Relaxed point defects in Cu2CdSiSe3S (Cm)

Each is one defect in a periodic cell, named by the atoms that it adds and removes. Nearby atoms may have rearranged, and its site needn't be the most stable one. Unless it was free, the lattice is the bulk crystal's, which may come from another functional.

Cu in place of one Se atom (Cd6Cu13S6Se17Si6, charge -1), relaxed in r2SCAN:
48
Lattice="3.9344 -8.0222 -5.3699 4.0626 -8.0222 5.3594 -7.997 -8.0222 0.0105" pbc="T T T"
S 3.666 -8.008 -4.149
S -0.283 -12.083 -4.025
Cd -1.766 -15.697 -3.517
Si 2.023 -8.027 -2.776
Cd 1.958 -12.111 -2.718
Si -1.973 -12.031 -2.676
Se -1.97 -18.053 -1.534
Se 2.054 -14.363 -1.394
Se -2.002 -13.889 -1.355
Se -6.083 -9.775 -1.372
Se 2.058 -9.839 -1.354
Se 1.992 -6.223 -1.358
Se 2.111 -17.858 -1.275
Se 6.021 -13.707 -1.272
Se -1.984 -10.202 -1.218
Se -2.112 -5.824 -1.163
Cu -4.135 -10.289 -0.171
Cu -0.025 -17.935 -0.102
Cu 0.032 -14.186 -0.067
Cu 4.104 -10.186 -0.066
Cu 0.031 -22.128 0.045
Cu 3.956 -13.96 0.018
Cu -3.996 -13.927 -0.001
Cu -0.021 -6.178 0.021
Cu 4.018 -18.206 0.122
Cu 0.091 -9.915 0.058
Cu -4.302 -6.029 0.132
Cu -0.055 -1.911 0.069
Cu -3.419 -8.126 0.96
Se -3.707 -16.074 1.147
Se 0.296 -19.998 1.226
S -0.174 -16.074 1.222
Se 4.212 -16.064 1.243
Se 0.297 -12.088 1.176
S -4.227 -12.031 1.23
Se 0.271 -4.035 1.196
S 3.77 -12.06 1.261
S 0.093 -8.045 1.309
Si -1.895 -16.013 2.523
Cd 5.997 -12.024 2.547
Cd -2.002 -11.894 2.527
Si -1.783 -8.151 2.451
Si 2.071 -12.062 2.64
Si -5.913 -11.943 2.615
Cd 1.959 -16.003 2.665
Cd 2.179 -7.95 2.72
Se -2.021 -14.177 3.87
Se 2.053 -10.266 4.06

Cu in place of one Se atom (Cd6Cu13S6Se17Si6, charge -3), loosely relaxed in r2SCAN:
48
Lattice="3.9344 -8.0222 -5.3699 4.0626 -8.0222 5.3594 -7.997 -8.0222 0.0105" pbc="T T T"
S 3.764 -8.19 -4.353
S -0.295 -12.102 -4.096
Cd -2.257 -16.097 -2.78
Si -2.044 -12.116 -2.793
Si 2.213 -7.921 -2.795
Cd -1.817 -7.997 -2.686
Si -1.933 -19.955 -2.611
Cd 1.805 -12.108 -2.591
Cd 1.67 -4.345 -2.644
Se 6.009 -13.905 -1.482
Se -1.976 -10.328 -1.361
Se -5.843 -9.928 -1.407
Se 2.008 -9.852 -1.351
Se 1.993 -14.404 -1.339
Se -2.136 -13.893 -1.283
Cu 2.217 -6.356 -1.27
Se -1.948 -18.2 -1.16
Se 2.006 -17.914 -1.217
Se -1.813 -5.759 -1.249
Cu 0.426 -5.001 -0.475
Cu -0.004 -2.023 -0.335
Cu -0.017 -22.238 -0.076
Cu 4.155 -18.267 -0.052
Cu -0.077 -14.262 -0.041
Cu 4.052 -14.037 -0.031
Cu -3.965 -10.106 0.035
Cu 0.031 -10.1 -0.007
Cu -3.883 -5.962 0.028
Cu 3.941 -10.044 0.059
Cu 0.034 -17.978 0.185
Cu -3.981 -13.902 0.393
S 3.668 -12.082 1.067
Se 0.184 -20.166 1.222
Se 4.377 -16.147 1.154
Se 0.216 -12.188 1.211
S -0.449 -8.255 1.206
Cd 1.681 -6.819 1.191
Se -3.864 -8.059 1.296
Se -3.588 -16.085 1.365
S 0.003 -16.055 1.365
S -4.155 -11.904 1.414
Se 0.23 -3.714 1.474
Si -1.747 -16.109 2.64
Si 2.095 -12.05 2.554
Si -1.981 -8.185 2.611
Cd -1.949 -12.082 2.708
Se 2.044 -10.147 3.751
Se -1.826 -14.308 4.084

Cu in place of one Se atom (Cd6Cu13S6Se17Si6, charge -2, atomic moments summing to 0.6 μB), loosely relaxed in r2SCAN:
48
Lattice="3.9344 -8.0222 -5.3699 4.0626 -8.0222 5.3594 -7.997 -8.0222 0.0105" pbc="T T T"
S 3.766 -8.161 -4.373
S -0.303 -12.086 -4.103
Si 2.167 -7.909 -2.9
Cd -2.241 -16.076 -2.797
Si -2.042 -12.109 -2.784
Cd -1.848 -8.012 -2.711
Si -1.936 -19.923 -2.624
Cd 1.808 -12.038 -2.613
Cd 1.783 -4.403 -2.541
Se 6.002 -13.862 -1.468
Se 1.976 -14.35 -1.357
Se -1.976 -10.32 -1.356
Se -5.864 -9.931 -1.399
Se -2.135 -13.885 -1.28
Se 2.015 -9.769 -1.348
Se -1.803 -5.775 -1.261
Se -1.973 -18.178 -1.179
Se 1.978 -17.901 -1.238
Cu 2.233 -6.517 -1.189
Cu 0.392 -5.182 -0.388
Cu -0.016 -2.015 -0.327
Cu -0.004 -22.21 -0.096
Cu 4.115 -18.277 -0.097
Cu 4.016 -14.011 -0.051
Cu -0.077 -14.267 -0.036
Cu -3.965 -10.095 0.029
Cu 0.029 -10.092 -0.01
Cu -3.879 -5.948 0.034
Cu 3.928 -10.12 0.061
Cu 0.013 -17.999 0.166
Cu -3.969 -13.898 0.397
Se 4.339 -16.145 1.101
Se 0.158 -20.167 1.249
Se 0.27 -12.181 1.189
S 3.779 -12.101 1.169
S -0.421 -8.245 1.215
Se -3.622 -16.106 1.343
S -0.033 -16.074 1.347
Se -3.849 -8.045 1.281
Cd 1.709 -6.824 1.333
S -4.156 -11.892 1.409
Se 0.228 -3.718 1.436
Si -1.776 -16.113 2.625
Si 2.124 -12.045 2.566
Si -1.974 -8.148 2.609
Cd -1.912 -12.066 2.675
Se 2.04 -10.149 3.758
Se -1.82 -14.306 4.065

Cu in place of one Si atom (Cd6Cu13S6Se18Si5, charge -3), relaxed in r2SCAN:
48
Lattice="3.9344 -8.0222 -5.3699 4.0626 -8.0222 5.3594 -7.997 -8.0222 0.0105" pbc="T T T"
S 3.794 -8.018 -4.304
S -0.262 -12.033 -4.126
Cd -2.21 -16.029 -2.894
Si -1.962 -12.036 -2.782
Cu 2.131 -8.045 -2.829
Cd 1.916 -11.863 -2.665
Cd 1.962 -4.156 -2.637
Se 1.99 -17.85 -1.364
Se 2 -14.233 -1.419
Se 6.017 -13.801 -1.351
Se -1.97 -10.242 -1.354
Se -5.919 -9.823 -1.4
Se -2.004 -18.233 -1.342
Se -1.995 -13.836 -1.339
Se -1.954 -5.838 -1.303
Se 2.026 -9.806 -1.216
Se 2.026 -6.262 -1.247
Cu 0.047 -22.147 -0.053
Cu 0.036 -1.883 -0.081
Cu 3.978 -18.126 0.005
Cu -0.019 -17.957 0.002
Cu 0.013 -14.169 -0.041
Cu 3.96 -13.98 0.009
Cu -4.037 -13.883 0.035
Cu 3.972 -10.187 0.041
Cu -3.978 -10.108 -0.002
Cu 0.025 -9.95 0.023
Cu -3.984 -5.892 0.01
Cu 0.059 -6.107 0.051
Se 4.261 -16.062 1.119
Se 0.27 -20.062 1.195
S -0.18 -16.055 1.218
Se -3.702 -16.042 1.188
Se 0.291 -12.096 1.204
Se -3.751 -8.014 1.207
S -0.225 -8.048 1.24
Se 0.239 -3.958 1.211
S 3.843 -12.09 1.283
S -4.211 -11.985 1.269
Cd 2.11 -16.035 2.456
Cd -1.995 -12.011 2.544
Si -1.874 -16.042 2.558
Si 2.131 -12.084 2.593
Si -5.931 -11.997 2.595
Si -1.918 -8.023 2.577
Cd 2.001 -8.008 2.563
Se -1.868 -14.232 3.963
Se 2.074 -10.269 3.99

Cu in place of one Si atom (Cd6Cu13S6Se18Si5, charge -2, atomic moments summing to 0.9 μB), relaxed in r2SCAN:
48
Lattice="3.9344 -8.0222 -5.3699 4.0626 -8.0222 5.3594 -7.997 -8.0222 0.0105" pbc="T T T"
S 3.811 -8.023 -4.292
S -0.262 -12.028 -4.124
Cd -2.173 -16.031 -2.88
Si -1.962 -12.037 -2.777
Cu 2.129 -8.027 -2.828
Cd 1.918 -11.859 -2.687
Cd 1.966 -4.17 -2.672
Se -2.002 -18.243 -1.355
Se 1.987 -17.841 -1.36
Se 1.981 -14.213 -1.41
Se 6.013 -13.804 -1.353
Se -1.965 -10.239 -1.355
Se -5.923 -9.849 -1.391
Se -1.997 -13.837 -1.336
Se -1.958 -5.831 -1.315
Se 2.033 -9.773 -1.211
Se 2.001 -6.287 -1.224
Cu 0.055 -22.161 -0.075
Cu 0.039 -1.886 -0.08
Cu 3.975 -18.127 0.002
Cu -0.025 -17.967 0.002
Cu -0.001 -14.171 -0.021
Cu 3.954 -13.964 -0.007
Cu -4.044 -13.891 0.034
Cu 3.978 -10.186 0.036
Cu -3.97 -10.105 -0.003
Cu 0.035 -9.946 0.027
Cu -3.978 -5.887 0.011
Cu 0.039 -6.095 0.068
Se 4.252 -16.045 1.112
Se 0.272 -20.078 1.189
S -0.18 -16.067 1.22
Se -3.698 -16.048 1.196
Se 0.29 -12.079 1.198
Se -3.744 -8.011 1.197
Se 0.242 -3.961 1.204
S 3.839 -12.083 1.278
S -4.207 -11.995 1.253
S -0.232 -8.044 1.255
Cd 2.101 -16.036 2.465
Si -1.867 -16.061 2.563
Si 2.128 -12.072 2.592
Si -5.918 -12.008 2.59
Cd -1.994 -12.01 2.552
Si -1.927 -8.009 2.587
Cd 2.001 -8.011 2.569
Se -1.859 -14.244 3.962
Se 2.069 -10.264 3.996

Cd in place of one S atom (Cd7Cu12S5Se18Si6, charge +2), relaxed in r2SCAN:
48
Lattice="3.9344 -8.0222 -5.3699 4.0626 -8.0222 5.3594 -7.997 -8.0222 0.0105" pbc="T T T"
Cd 3.891 -8.005 -4.562
S -0.319 -12.048 -4.147
Si -1.989 -12.016 -2.791
Cd 1.866 -12.023 -2.793
Si 1.961 -8.033 -2.756
Cd -1.362 -16.003 -2.261
Se 2.008 -14.261 -1.383
Se 5.908 -13.814 -1.372
Se -1.989 -10.224 -1.377
Se -2.12 -18.301 -1.34
Se 1.983 -17.831 -1.338
Se -2.116 -13.748 -1.28
Se -5.902 -9.759 -1.305
Se 1.967 -9.836 -1.333
Se 1.942 -6.241 -1.338
Se -2.006 -5.812 -1.344
Cu 0.057 -2.373 -0.45
Cu 0.043 -21.659 -0.406
Cu -0.083 -17.914 -0.076
Cu -0.039 -14.18 -0.107
Cu 3.925 -18.137 0.049
Cu -4.137 -13.953 0.048
Cu -3.92 -10.166 0.048
Cu 3.891 -10.138 0.039
Cu -0.033 -9.971 0.012
Cu -0.055 -6.168 0.005
Cu -3.992 -5.897 0.018
Cu 3.92 -13.924 0.05
Se 0.245 -12.084 1.138
Se -3.637 -8.026 1.135
Se 0.191 -19.988 1.231
Se -3.765 -16.058 1.171
S -0.252 -16.04 1.193
Se 4.231 -16.037 1.169
S -4.233 -12.046 1.237
S -0.154 -8.067 1.225
Se 0.208 -4.06 1.169
S 3.76 -12.035 1.254
Si -1.943 -16.033 2.53
Cd 1.942 -16.026 2.55
Si -5.934 -12.023 2.546
Cd -2.005 -11.98 2.54
Si 2.047 -12.059 2.564
Cd 5.918 -12.026 2.62
Si -1.833 -8.034 2.563
Cd 2.004 -8.02 2.57
Se -1.884 -14.245 3.995
Se 1.97 -10.256 4.001

Cd in place of one S atom (Cd7Cu12S5Se18Si6, charge -2), loosely relaxed in r2SCAN:
48
Lattice="3.9344 -8.0222 -5.3699 4.0626 -8.0222 5.3594 -7.997 -8.0222 0.0105" pbc="T T T"
Cd 3.554 -8.102 -4.793
S -0.293 -12.076 -4.052
Cd -2.297 -15.592 -3.317
Si -2.058 -19.819 -2.762
Si 2.001 -8.188 -2.766
Si -1.96 -12.004 -2.652
Cd 1.925 -12 -2.731
Se -2.079 -17.914 -1.541
Se -5.828 -9.793 -1.407
Se 2.009 -17.885 -1.33
Se 2.07 -14.265 -1.342
Se -2.03 -13.803 -1.257
Se 1.937 -6.315 -1.325
Se -1.926 -5.942 -1.268
Se 6.064 -13.468 -1.237
Se -1.913 -10.22 -1.217
Se 1.922 -9.897 -1.182
Cu 0.073 -2.424 -0.625
Cu 0.356 -21.793 -0.198
Cu -0.116 -17.952 -0.155
Cu 0.02 -14.256 -0.116
Cu 4.039 -14.003 0.041
Cu -4.112 -13.947 0.024
Cu 4.027 -10.176 -0.039
Cu 3.947 -18.189 0.077
Cu -3.923 -10.086 0.105
Cu -3.951 -5.93 0.087
Cu 0.034 -6.276 0.155
Cu 0.019 -9.889 0.28
Se 0.269 -12.193 1.122
Se -3.77 -16.064 1.22
S -0.206 -16.104 1.153
S 3.771 -12.08 1.249
S -4.317 -12.009 1.213
Se 0.2 -4.008 1.156
Se 0.279 -19.941 1.289
Se 4.102 -16.098 1.255
Se -3.591 -8.018 1.276
S 0.081 -8.05 1.548
Cd -2.057 -11.922 2.405
Si -1.882 -16.016 2.487
Cd 1.877 -16.113 2.603
Si 2.04 -12.234 2.564
Cd 5.942 -12.128 2.618
Si -1.755 -8.04 2.614
Cd 2.659 -7.935 3.369
Se -1.704 -14.155 3.81
Se 1.915 -10.464 3.941

Cd in place of one S atom (Cd7Cu12S5Se18Si6, charge +1, atomic moments summing to 0.6 μB), relaxed in r2SCAN:
48
Lattice="3.9344 -8.0222 -5.3699 4.0626 -8.0222 5.3594 -7.997 -8.0222 0.0105" pbc="T T T"
Cd -4.055 -16.025 -4.419
S -0.311 -12.051 -4.138
Cd -1.819 -16.016 -2.757
Si -1.973 -12.048 -2.76
Cd 1.852 -12 -2.751
Si 1.896 -8.027 -2.779
Se 1.996 -14.253 -1.361
Se -5.869 -9.791 -1.365
Se -2.014 -18.261 -1.344
Se 1.996 -17.843 -1.342
Se -2.031 -13.822 -1.307
Se 5.926 -13.815 -1.345
Se -1.984 -10.255 -1.349
Se 1.944 -9.815 -1.305
Se 1.923 -6.239 -1.323
Se -1.987 -5.799 -1.335
Cu 0.076 -21.679 -0.406
Cu 0.099 -2.352 -0.439
Cu -0.018 -17.956 -0.01
Cu -0.018 -14.166 -0.03
Cu -4.081 -13.946 -0.018
Cu 3.952 -10.145 -0.036
Cu -0.05 -6.13 0.048
Cu -3.986 -5.892 0.013
Cu 3.934 -18.137 0.054
Cu 3.923 -13.929 0.058
Cu -3.933 -10.165 0.06
Cu -0.042 -9.943 0.051
Se -3.606 -8.023 1.129
Se -3.766 -16.058 1.157
S -0.252 -16.058 1.191
Se 4.121 -16.04 1.201
S -4.25 -12.066 1.225
Se 0.265 -12.063 1.165
S 3.766 -12.016 1.236
Se 0.206 -4.022 1.212
Se 0.219 -20.026 1.254
S -0.161 -8.041 1.256
Si -1.941 -16.039 2.517
Cd -2.02 -11.974 2.511
Cd 1.876 -16.041 2.603
Cd 5.924 -12.064 2.605
Si -5.927 -12.011 2.58
Si 2.071 -12.045 2.575
Si -1.854 -8.024 2.592
Cd 2.016 -8.016 2.576
Se -1.855 -14.23 3.945
Se 2 -10.244 4.026

Cd in place of one S atom (Cd7Cu12S5Se18Si6, charge -1, atomic moments summing to 0.5 μB), relaxed in r2SCAN:
48
Lattice="3.9344 -8.0222 -5.3699 4.0626 -8.0222 5.3594 -7.997 -8.0222 0.0105" pbc="T T T"
Cd 3.581 -8.125 -4.736
S -0.283 -12.051 -4.069
Cd -2.236 -15.68 -3.251
Si 1.937 -8.163 -2.781
Si -1.953 -12.008 -2.675
Cd 1.907 -11.984 -2.715
Se -2.007 -18.037 -1.497
Se -5.802 -9.813 -1.391
Se 2.039 -17.865 -1.321
Se 2.088 -14.249 -1.333
Se -1.977 -13.812 -1.281
Se -1.951 -10.22 -1.251
Se 1.973 -6.307 -1.326
Se -1.949 -5.826 -1.274
Se 6.106 -13.682 -1.233
Se 1.937 -9.869 -1.186
Cu 0.17 -2.446 -0.489
Cu 0.33 -21.83 -0.201
Cu -0.054 -17.965 -0.088
Cu 0.052 -14.203 -0.058
Cu 4.059 -10.172 -0.058
Cu -4.041 -13.966 0.004
Cu 3.976 -18.143 0.099
Cu 4.05 -13.97 0.071
Cu -3.918 -10.128 0.14
Cu 0.027 -6.215 0.06
Cu -3.957 -5.915 0.09
Cu -0.018 -9.941 0.185
Se -3.766 -16.081 1.213
S -0.239 -16.086 1.161
S -4.273 -12.063 1.233
Se 0.292 -12.134 1.186
Se -3.607 -8.018 1.248
Se 0.23 -4.07 1.223
Se 0.285 -19.983 1.273
Se 4.038 -16.062 1.292
S 3.802 -12.041 1.25
S -0.063 -8.048 1.384
Si -1.902 -16.033 2.519
Cd -2.037 -11.931 2.46
Cd 1.817 -16.043 2.65
Si 2.09 -12.098 2.592
Cd 5.97 -12.127 2.617
Si -5.928 -11.911 2.64
Si -1.817 -8.026 2.634
Cd 2.126 -7.938 2.824
Se -1.715 -14.18 3.841
Se 2.04 -10.295 4.042

Cd in place of one S atom (Cd7Cu12S5Se18Si6, charge -3, atomic moments summing to 0.5 μB), loosely relaxed in r2SCAN:
48
Lattice="3.9344 -8.0222 -5.3699 4.0626 -8.0222 5.3594 -7.997 -8.0222 0.0105" pbc="T T T"
Cd 3.654 -8.308 -4.425
S -0.26 -12.048 -4.052
Cd -2.167 -15.518 -3.223
Si -1.96 -11.964 -2.688
Cd 1.966 -11.926 -2.734
Si 5.864 -11.862 -2.743
Si 1.946 -8.141 -2.706
Se -5.857 -9.91 -1.553
Se -2.122 -17.943 -1.525
Se 1.997 -17.875 -1.373
Se 2.064 -14.258 -1.401
Se -1.995 -10.182 -1.259
Se 1.909 -6.264 -1.291
Se -1.935 -5.867 -1.301
Se -2.043 -13.721 -1.219
Se 6.105 -13.512 -1.173
Se 1.853 -9.853 -1.129
Cu -0.012 -2.28 -0.603
Cu -0.126 -17.976 -0.203
Cu 0.035 -14.247 -0.156
Cu 3.951 -18.178 0.047
Cu 4.042 -14.016 -0.01
Cu -4.044 -10.105 0.04
Cu 3.987 -10.146 -0.016
Cu 0.529 -22.107 0.093
Cu -4.128 -13.94 0.06
Cu -3.95 -5.901 0.069
Cu -0.106 -9.924 0.248
Cu 0.004 -6.232 0.154
S -0.17 -16.114 1.086
Se 0.214 -12.204 1.101
Se 0.171 -3.988 1.101
Se 0.347 -19.971 1.195
Se -3.77 -16.042 1.248
S 3.73 -12.087 1.202
S -4.36 -11.995 1.24
Se -3.611 -8.033 1.212
Se 4.095 -16.091 1.256
S 0.024 -8.055 1.467
Si -1.829 -16.063 2.434
Cd 5.989 -12.231 2.429
Cd -2.101 -11.962 2.415
Si 2.008 -12.156 2.533
Si -1.769 -8.04 2.549
Cd 1.876 -16.047 2.592
Cd 3.156 -7.895 3.715
Se -1.698 -14.216 3.804
Se 1.858 -10.359 3.83

Cd in place of one Se atom (Cd7Cu12S6Se17Si6, charge +2), relaxed in r2SCAN:
48
Lattice="3.9344 -8.0222 -5.3699 4.0626 -8.0222 5.3594 -7.997 -8.0222 0.0105" pbc="T T T"
S 3.748 -8.077 -4.168
S -0.277 -12.07 -4.115
Si 2.043 -8.089 -2.856
Cd -2.056 -16.118 -2.812
Cd 1.939 -12.096 -2.819
Si -1.959 -12.071 -2.748
Se -1.991 -13.905 -1.351
Se 2.029 -9.841 -1.376
Se -1.97 -5.88 -1.375
Se -1.986 -18.309 -1.334
Se 1.996 -17.87 -1.311
Se 2.014 -14.286 -1.347
Se 6.024 -13.867 -1.327
Se -1.959 -10.284 -1.333
Se -5.954 -9.772 -1.286
Cd 2.034 -6.12 -1.047
Cu 0.035 -22.224 -0.025
Cu 3.988 -18.234 -0.031
Cu -0.004 -14.187 -0.001
Cu 3.991 -13.973 0.001
Cu 3.984 -10.182 -0.022
Cu -3.947 -10.092 0.004
Cu 0.045 -9.948 -0.017
Cu -3.976 -5.913 0.005
Cu 0.008 -1.907 -0.048
Cu -0.016 -18.036 0.052
Cu -0.318 -6.067 0.309
Cu -3.629 -13.895 0.352
Se 4.284 -16.106 1.136
Se 0.326 -3.995 1.145
Se 0.272 -20.151 1.203
Se -3.734 -16.11 1.219
S -0.201 -16.096 1.214
Se 0.302 -12.069 1.162
S 3.789 -12.085 1.216
S -4.208 -11.978 1.242
Se -3.714 -8.022 1.192
S -0.191 -8.091 1.257
Cd -2.014 -19.787 2.411
Cd 2.011 -16.123 2.526
Si -1.864 -16.031 2.589
Si -5.872 -12.08 2.63
Si 2.1 -12.072 2.581
Cd -1.944 -12.021 2.569
Si -1.916 -8.064 2.61
Cd 1.994 -8.067 2.633
Se -1.892 -14.246 4.006
Se 2.08 -10.305 4.027

Cd in place of one Se atom (Cd7Cu12S6Se17Si6, charge -2), loosely relaxed in r2SCAN:
48
Lattice="3.9344 -8.0222 -5.3699 4.0626 -8.0222 5.3594 -7.997 -8.0222 0.0105" pbc="T T T"
S 3.744 -8.137 -4.301
S -0.27 -12.087 -4.144
Cd -2.225 -16.06 -2.81
Cd 1.889 -12.163 -2.756
Si -2.006 -12.064 -2.831
Cd -1.851 -8.035 -2.767
Si 2.122 -8.05 -2.806
Si -1.956 -19.969 -2.669
Cd 1.704 -4.187 -2.645
Se 1.984 -14.365 -1.351
Se 6.013 -13.847 -1.405
Se -1.953 -10.299 -1.363
Se 2.025 -9.965 -1.404
Se -5.851 -9.855 -1.376
Se 2.017 -17.887 -1.288
Se -2.08 -13.857 -1.332
Se -1.899 -5.789 -1.349
Se -1.96 -18.199 -1.249
Cd 2.061 -6.227 -1.049
Cu -0.007 -1.9 -0.295
Cu 4.134 -18.265 -0.108
Cu -0.012 -22.197 -0.011
Cu -0.058 -14.168 -0.038
Cu 4.002 -14.043 -0.027
Cu -3.941 -10.092 0.007
Cu 3.957 -10.129 -0.017
Cu 0.063 -9.957 -0.033
Cu -3.929 -5.943 -0.031
Cu 0.029 -17.931 0.105
Cu -0.218 -5.934 0.401
Cu -3.745 -13.867 0.478
Se 4.346 -16.162 1.098
S 3.699 -12.093 1.09
Se 0.237 -20.088 1.182
Se 0.232 -12.078 1.174
S -0.434 -8.108 1.183
Se -3.858 -8.027 1.243
Se -3.478 -16.139 1.26
S -0.004 -16.016 1.298
Se 0.269 -3.8 1.299
S -4.161 -11.888 1.379
Cd 2.007 -7.095 1.569
Si 2.099 -12.004 2.531
Si -1.701 -16.083 2.634
Si -2.015 -8.13 2.597
Cd -1.938 -12.063 2.655
Se 2.072 -10.122 3.756
Se -1.882 -14.279 4.049

Cd in place of one Se atom (Cd7Cu12S6Se17Si6, charge -4), loosely relaxed in r2SCAN:
48
Lattice="3.9344 -8.0222 -5.3699 4.0626 -8.0222 5.3594 -7.997 -8.0222 0.0105" pbc="T T T"
S 3.615 -8.008 -4.175
S -0.187 -12.02 -4.024
Cd -1.869 -15.618 -3.337
Cd 2.01 -12.149 -2.768
Si 1.95 -7.996 -2.838
Si -1.887 -11.952 -2.642
Cd -2.058 -7.744 -2.533
Se -1.844 -18.027 -1.611
Se -6.15 -9.837 -1.445
Se 1.992 -9.789 -1.417
Se 1.871 -6.192 -1.404
Se 2.136 -17.922 -1.266
Se 2.088 -14.296 -1.272
Se -2.019 -13.83 -1.257
Se 6.054 -13.786 -1.33
Se -2.132 -10.136 -1.172
Se -2.313 -6.12 -0.541
Cu 4.148 -9.903 -0.317
Cu -4.271 -10.385 -0.173
Cu 0.027 -17.931 -0.058
Cu -4.111 -13.921 -0.121
Cu 4.096 -18.193 0.039
Cu 0.013 -14.151 -0.005
Cu 4.035 -13.856 0.023
Cu -0.127 -1.913 0.027
Cu 0.043 -22.091 0.063
Cu -0.017 -9.85 0.052
Cu -0.042 -6.247 0.182
Cu -4.603 -5.928 0.353
Cd -3.489 -8.217 0.819
S 3.931 -11.781 0.901
Se -3.727 -15.998 1.146
Se 0.389 -12.025 1.067
Se 4.156 -16.015 1.187
S -4.206 -12.116 1.213
Se 0.329 -4.029 1.209
Se 0.3 -20.006 1.252
S -0.14 -16.062 1.268
S 0.153 -8.095 1.481
Si 2.375 -12.482 2.362
Cd 5.939 -12.037 2.381
Cd -1.882 -11.896 2.357
Si -1.894 -16.023 2.519
Si -5.851 -11.981 2.614
Si -1.754 -8.098 2.599
Cd 2.263 -8.224 2.87
Se -2.032 -14.16 3.84
Se 2.093 -10.556 4.011

Cd in place of one Se atom (Cd7Cu12S6Se17Si6, charge -1, atomic moments summing to 0.6 μB), loosely relaxed in r2SCAN:
48
Lattice="3.9344 -8.0222 -5.3699 4.0626 -8.0222 5.3594 -7.997 -8.0222 0.0105" pbc="T T T"
S 3.746 -8.134 -4.317
S -0.276 -12.082 -4.136
Si 2.076 -7.994 -2.91
Cd -2.208 -16.051 -2.816
Si -1.993 -12.072 -2.798
Si -1.955 -19.963 -2.672
Cd 1.887 -12.064 -2.736
Se 1.974 -14.315 -1.364
Se 6.019 -13.833 -1.393
Se -1.965 -10.292 -1.358
Se 2.027 -9.83 -1.386
Se -1.982 -18.192 -1.26
Se 1.992 -17.887 -1.284
Se -2.075 -13.863 -1.309
Se -5.88 -9.868 -1.336
Se -1.88 -5.801 -1.324
Cd 2.04 -6.265 -1.034
Cu -0.051 -1.919 -0.283
Cu 0.02 -22.211 -0.057
Cu 4.115 -18.285 -0.134
Cu -0.045 -14.183 -0.013
Cu 3.992 -14.03 -0.043
Cu 3.95 -10.182 -0.007
Cu -3.941 -10.102 0.022
Cu 0.044 -9.968 -0.034
Cu -3.929 -5.939 -0.015
Cu 0.006 -17.956 0.098
Cu -3.781 -13.894 0.45
Cu -0.211 -5.965 0.419
Se 4.299 -16.171 1.052
Se 0.247 -20.118 1.172
Se 0.285 -12.082 1.166
S 3.775 -12.115 1.163
S -0.406 -8.127 1.212
Se -3.838 -8.028 1.237
Se -3.515 -16.163 1.255
S -0.037 -16.046 1.299
Se 0.262 -3.815 1.289
S -4.162 -11.908 1.378
Cd 2 -7.108 1.638
Si -1.733 -16.103 2.629
Cd 2.182 -16.053 2.593
Cd -1.91 -12.058 2.629
Cd 5.919 -12.134 2.623
Si 2.124 -12.013 2.564
Si -2.009 -8.108 2.613
Se 2.055 -10.11 3.745
Se -1.857 -14.289 4.027

Cd in place of one Se atom (Cd7Cu12S6Se17Si6, charge -3, atomic moments summing to 0.5 μB), loosely relaxed in r2SCAN:
48
Lattice="3.9344 -8.0222 -5.3699 4.0626 -8.0222 5.3594 -7.997 -8.0222 0.0105" pbc="T T T"
S 3.619 -8.058 -4.215
S -0.377 -12.004 -3.955
Cd -1.91 -15.656 -3.326
Cd 1.97 -12.287 -2.948
Si 1.965 -8.044 -2.857
Si -2.047 -11.896 -2.616
Se -1.856 -18.035 -1.534
Se 2.004 -9.882 -1.511
Se -2.087 -9.958 -1.408
Se -6.09 -9.826 -1.426
Se 1.933 -6.245 -1.403
Se 2.084 -14.364 -1.33
Se -2.068 -13.775 -1.287
Se 6.097 -13.776 -1.336
Se 2.143 -17.955 -1.215
Cu -4.12 -10.441 -0.276
Cu 4.088 -9.983 -0.285
Cu -0.007 -14.171 -0.066
Cu -0.024 -9.802 -0.118
Se -2.201 -6.016 -0.149
Cu 0.033 -17.895 0.003
Cu -4.088 -13.949 -0.026
Cu 4.059 -13.9 -0.044
Cu -0.08 -1.959 -0.026
Cu 0.054 -22.114 0.089
Cu 4.087 -18.194 0.12
Cu 0.155 -6.326 0.247
Cu -4.613 -5.93 0.332
Se 0.263 -11.979 0.935
S 3.834 -11.872 0.95
Cd -3.5 -8.215 0.863
Se -3.733 -16.054 1.163
Se 4.152 -16.019 1.215
S -4.15 -12.076 1.223
Se 0.407 -4.044 1.209
Se 0.217 -20.006 1.267
S -0.103 -16.012 1.299
S 0.217 -8.203 1.49
Si 2.149 -12.391 2.264
Cd -1.883 -11.917 2.442
Si -1.871 -16.029 2.502
Cd 5.859 -12.06 2.454
Si -5.812 -11.949 2.624
Si -1.689 -8.203 2.592
Cd 2.054 -15.036 2.752
Cd 2.289 -8.267 2.941
Se -2.027 -14.182 3.849
Se 2.065 -10.661 4.022

Cd in place of one Si atom (Cd7Cu12S6Se18Si5, charge -2), loosely relaxed in r2SCAN:
48
Lattice="3.9344 -8.0222 -5.3699 4.0626 -8.0222 5.3594 -7.997 -8.0222 0.0105" pbc="T T T"
S -4.028 -16.039 -4.39
S -0.27 -12.036 -4.145
Cd -2.104 -16.027 -2.859
Si -1.957 -12.038 -2.782
Cd 2.042 -8.027 -2.81
Cd 1.893 -11.928 -2.725
Cd 1.984 -4.092 -2.712
Se 1.963 -17.864 -1.396
Se 1.967 -14.238 -1.434
Se -5.906 -9.823 -1.409
Se -2.001 -18.226 -1.325
Se -1.983 -13.832 -1.333
Se 6.008 -13.794 -1.348
Se -1.967 -10.249 -1.348
Se -1.949 -5.837 -1.289
Se 2.008 -9.982 -1.098
Se 2.042 -6.067 -1.113
Cu 0.06 -22.109 -0.112
Cu 3.967 -18.198 -0.085
Cu 3.936 -13.918 -0.056
Cu 0.055 -1.934 -0.114
Cu -0.014 -17.956 0.001
Cu 0.012 -14.171 -0.029
Cu -3.979 -10.11 -0.006
Cu -3.984 -5.895 0.008
Cu -3.945 -13.872 0.107
Cu 4.031 -10.18 0.091
Cu -0.037 -9.96 0.094
Cu 0.012 -6.096 0.1
Se 4.045 -16.071 0.969
Se 0.289 -20.063 1.174
S -0.19 -16.059 1.205
Se -3.708 -16.041 1.205
Se 0.298 -12.115 1.223
Se -3.725 -8.016 1.174
Se 0.236 -3.95 1.234
S 3.849 -12.101 1.29
S -4.21 -11.959 1.288
S -0.212 -8.041 1.257
Cd 2.026 -16.036 2.528
Cd -1.993 -12.025 2.533
Si -1.868 -16.043 2.556
Si 2.136 -12.09 2.599
Si -5.926 -11.983 2.608
Si -1.919 -8.028 2.571
Cd 2.004 -8.003 2.581
Se -1.845 -14.234 3.946
Se 2.086 -10.271 3.988
